Relaxed structures from a DFT study of Pt on Si's site in Si3N4 (P63/m)

They can include metastable forms, forms that only their symmetry keeps from distorting, and reference structures, such as a clean host or a free molecule. Many lattices were held, and may come from another functional. Learned potentials proposed many of the starting structures, and made any amorphous part.

A supercell with the defect (96 N, 1 Pt and 71 Si atoms, charge -1, net moment 3 μB), relaxed in HSE06:
168
Lattice="0 -13.173 0 11.4082 -6.5865 0 -3.8027 6.5865 11.6245" pbc="T T T"
N 8.622 -15.347 0.727
Si 5.394 -14.7 0.722
Si 10.025 -14.33 0.727
N 5.212 -12.974 0.721
N 1.388 -11.197 0.713
N 8.981 -11.201 0.723
Si -0.204 -10.507 0.692
Si 7.395 -10.501 0.729
N -0.003 -8.787 0.715
N 4.818 -8.759 0.73
N 7.601 -8.786 0.736
Si 1.587 -8.11 0.738
Si 9.194 -8.111 0.722
Si 6.222 -7.74 0.735
N 9.006 -6.391 0.711
N 5.189 -4.609 0.745
N 1.018 -2.171 0.725
N 3.803 -2.201 0.73
Si 2.425 -1.156 0.719
N 1.397 -6.388 0.75
Si 3.597 -3.92 0.76
N 10.4 -17.611 2.112
Si 7.819 -15.852 2.179
N 6.234 -15.147 2.174
N 2.403 -13.377 2.167
N 9.993 -13.376 2.178
Si 5.183 -12.023 2.173
Si 2.22 -11.65 2.169
Si 9.82 -11.649 2.174
N 3.812 -10.977 2.161
N 6.589 -11.01 2.175
Si 4.011 -9.26 2.183
N 2.424 -8.555 2.192
N 10.031 -8.563 2.173
N 6.183 -6.792 2.184
Si 1.38 -5.435 2.194
Si 8.986 -5.443 2.168
Si 6.021 -5.067 2.192
N 0.003 -4.389 2.18
N 2.782 -4.413 2.204
N 7.61 -4.392 2.186
Si 0.211 -2.672 2.178
N 8.613 -15.344 3.632
Si 5.403 -14.693 3.628
Si 10.018 -14.327 3.634
N 5.225 -12.97 3.624
N 1.404 -11.19 3.613
N 8.988 -11.167 3.614
Si -0.208 -10.531 3.576
Si 7.389 -10.505 3.626
N -0.013 -8.792 3.626
N 4.824 -8.761 3.63
N 7.587 -8.799 3.635
Si 1.579 -8.111 3.649
Si 9.175 -8.125 3.62
Si 6.223 -7.74 3.635
N 8.906 -6.429 3.588
N 5.169 -4.62 3.638
Si 3.596 -3.898 3.639
N 1.019 -2.162 3.626
N 3.814 -2.19 3.617
Si 2.432 -1.153 3.621
N 1.399 -6.376 3.652
N -1.112 2.033 4.831
N 3.834 -10.975 5.048
Si 8.922 -5.47 5.048
Si 5.194 -12.02 5.077
Si 2.235 -11.657 5.078
N 6.605 -11.015 5.082
Si 4.019 -9.264 5.083
N 2.449 -8.53 5.089
N 6.177 -6.794 5.09
N -1.481 -6.744 5.056
Si 1.392 -5.393 5.085
Si 5.985 -5.07 5.097
Si -1.593 -5.025 5.07
N 0.003 -4.365 5.082
N 2.779 -4.363 5.083
N 7.564 -4.394 5.1
Si 7.815 -2.688 5.084
Si 0.209 -2.646 5.085
N -1.383 -1.956 5.081
N 6.231 -1.969 5.085
N 2.425 -0.214 5.064
N 8.625 -15.336 6.538
N 5.218 -12.966 6.533
N 1.516 -11.261 6.54
N 8.996 -11.164 6.534
Si 7.399 -10.495 6.531
Pt -0.343 -10.386 6.54
N 4.826 -8.772 6.54
N 7.599 -8.782 6.537
N 0.031 -8.464 6.536
Si 9.188 -8.094 6.54
Si 1.65 -8.015 6.541
Si 6.219 -7.743 6.542
Si -1.433 -7.638 6.536
N 8.96 -6.383 6.541
N 1.51 -6.292 6.544
N 5.14 -4.629 6.545
Si 3.578 -3.889 6.548
N 3.804 -2.182 6.543
N 1.014 -2.143 6.54
Si 5.396 -1.516 6.537
Si 2.428 -1.129 6.54
Si 5.195 -12.02 7.989
N 3.834 -10.975 8.028
N 6.606 -11.016 7.978
Si 4.019 -9.264 7.997
N 2.449 -8.53 7.993
N 6.178 -6.794 7.994
N -1.48 -6.744 8.016
Si 1.393 -5.394 8.003
Si 5.984 -5.07 7.992
Si -1.592 -5.025 7.997
N 0.004 -4.365 7.993
N 2.779 -4.363 8.014
N 7.562 -4.394 7.987
Si 7.814 -2.688 7.993
Si 0.209 -2.646 7.995
N -1.382 -1.954 8
N 6.231 -1.97 7.988
N 2.424 -0.214 8.015
Si -2.488 1.116 8.035
Si 2.236 1.517 8.002
N -1.112 2.032 8.247
Si 7.391 -10.505 9.432
N -0.012 -8.793 9.448
N 7.589 -8.798 9.438
Si 1.58 -8.112 9.434
Si -1.389 -7.742 9.438
Si 6.224 -7.74 9.45
N 1.403 -6.376 9.438
Si 5.402 -1.52 9.444
N 5.224 0.201 9.44
N -2.796 4.416 9.445
N 4.824 -8.761 9.451
N -2.417 -4.579 9.451
N 5.166 -4.622 9.453
Si 3.594 -3.898 9.462
N 1.018 -2.163 9.453
N 3.812 -2.19 9.47
Si -2.232 -1.538 9.461
Si 2.43 -1.152 9.459
N -2.504 0.159 9.495
N 1.404 1.984 9.468
Si -0.208 2.64 9.502
Si 5.185 -12.023 10.891
N 3.813 -10.977 10.914
N 6.592 -11.013 10.874
Si 4.013 -9.26 10.898
N 2.426 -8.555 10.891
N -1.41 -6.79 10.892
N 6.183 -6.793 10.903
Si 1.381 -5.435 10.896
Si -1.584 -5.062 10.891
Si 6.016 -5.068 10.898
N 0.007 -4.39 10.892
N 2.781 -4.411 10.905
N 7.606 -4.391 10.905
Si 0.21 -2.672 10.902
Si 7.818 -2.678 10.898
N -1.377 -1.974 10.909
N 6.231 -1.977 10.898
N 2.399 -0.203 10.912
Si -2.425 1.144 10.915
Si 2.22 1.524 10.913
N -1.01 2.148 10.966
